Relaxed surfaces of Hf2N2Te (Immm)

Miller indices refer to the conventional cell with roughly a = 3.7 Å, b = 4.1 Å, c = 12.6 Å. A slab's termination, or an adsorbate's site, needn't be the most stable one. Unless it was free, the lattice is the bulk crystal's, which may come from another functional.

A (001) slab (8 Hf, 8 N and 4 Te atoms), relaxed in r2SCAN:
20
Lattice="5.5266 0 0 0.5932 5.4947 0 0 0 27.5986" pbc="T T F"
Te 1.53 1.374 7.559
Hf 2.656 0.119 9.836
Hf 0.403 2.628 9.836
N 4.293 1.374 10.427
N 1.827 4.121 10.427
N 4.59 4.121 10.719
N 1.53 1.374 11.001
Hf 3.133 2.813 11.475
Hf 6.047 5.429 11.475
Te 4.293 1.374 13.799
Te 1.827 4.121 13.799
Hf 0.073 0.065 16.124
Hf 2.987 2.682 16.124
N 4.59 4.121 16.598
N 1.53 1.374 16.88
N 4.293 1.374 17.171
N 1.827 4.121 17.171
Hf 5.716 2.866 17.763
Hf 3.463 5.376 17.763
Te 4.59 4.121 20.039

A (001) slab (4 Hf, 4 N and 2 Te atoms), relaxed in r2SCAN with the first 4 atoms held:
10
Lattice="3.6922 0 0 0 4.1123 0 0 0 25.2819" pbc="T T F"
N 1.846 0 10.397
N 0 2.056 10.902
Hf 0 0 11.483
Te 1.846 0 13.799
Te 0 2.056 7.4
Hf 1.846 2.056 9.783
Hf 0 0 16.068
N 0 2.056 16.71
N 1.846 0 17.182
Hf 1.846 2.056 17.695
